Relaxed structures from a DFT study of the gas-phase abstraction Ru(dmpd)2 + CH3 → Ru(CH3C(CH2)CHC(CH2)CH2)(dmpd) + CH4; dmpd: 2,4-dimethylpentadienyl

They can include metastable forms and fragments. Learned potentials proposed many of the starting structures.

A free molecule (14 C, 21 H and 1 Ru atoms, doublet), relaxed in ωB97X-D3(BJ):
36
pbc="F F F"
Ru -0.22 -0.017 -0.091
C 1.809 -0.793 0.132
H 1.75 -1.883 0.045
H 2.604 -0.315 -0.449
C 1.372 -0.157 1.326
C 0.206 -0.687 1.938
H -0.231 -0.132 2.773
H 0.045 -1.769 1.95
C 1.84 1.208 1.715
H 2.771 1.307 2.282
C 1.059 2.246 1.393
C -0.207 1.957 0.62
H -1.085 2.124 1.273
H -0.31 2.686 -0.202
C 1.373 3.671 1.765
H 0.557 4.095 2.374
H 1.451 4.298 0.86
H 2.313 3.756 2.331
C -1.047 0.678 -1.987
H -2.129 0.749 -1.892
H -0.58 1.553 -2.45
C -0.389 -0.559 -2.185
C 0.81 -0.649 -3.103
H 1.341 0.314 -3.137
H 1.519 -1.426 -2.782
H 0.479 -0.884 -4.129
C -0.782 -1.763 -1.486
H -0.21 -2.664 -1.73
C -1.607 -1.837 -0.351
C -2.259 -0.668 0.194
H -2.908 -0.065 -0.44
H -2.658 -0.795 1.206
C -1.647 -3.14 0.412
H -0.747 -3.753 0.247
H -2.524 -3.725 0.088
H -1.761 -2.961 1.491

The reactants' complex (15 C, 25 H and 1 Ru atoms, doublet), relaxed in ωB97X-D3(BJ):
41
pbc="F F F"
Ru -0.218 -0.206 -0.557
C 1.071 -1.415 0.711
H 2.034 -1.764 0.323
H 0.511 -2.188 1.236
C 1.055 -0.065 1.17
C 2.321 0.76 1.235
H 2.797 0.646 2.224
H 2.126 1.83 1.069
H 3.042 0.415 0.481
C -0.187 0.576 1.496
H -0.133 1.628 1.795
C -1.489 0.075 1.191
C -1.711 -1.222 0.621
H -2.715 -1.368 0.208
H -1.297 -2.12 1.073
C -2.643 1.045 1.315
H -3.08 0.955 2.324
H -2.335 2.091 1.17
H -3.434 0.805 0.591
C -0.121 -1.435 -2.324
H -0.983 -1.257 -2.964
H 0.133 -2.496 -2.229
C 1.01 -0.553 -2.323
C 2.408 -1.133 -2.343
H 3.124 -0.528 -1.767
H 2.41 -2.157 -1.945
H 2.763 -1.182 -3.385
C 0.896 0.855 -2.126
H 1.836 1.403 -2.004
C -0.307 1.558 -1.784
C -1.571 0.9 -1.851
H -2.409 1.45 -1.411
H -1.851 0.319 -2.73
C -0.184 2.971 -1.261
H -0.288 3.692 -2.089
H -0.984 3.184 -0.538
H 0.786 3.148 -0.771
C -0.596 -2.301 4.048
H 0.173 -2.923 4.512
H -1.625 -2.66 3.99
H -0.334 -1.332 3.62
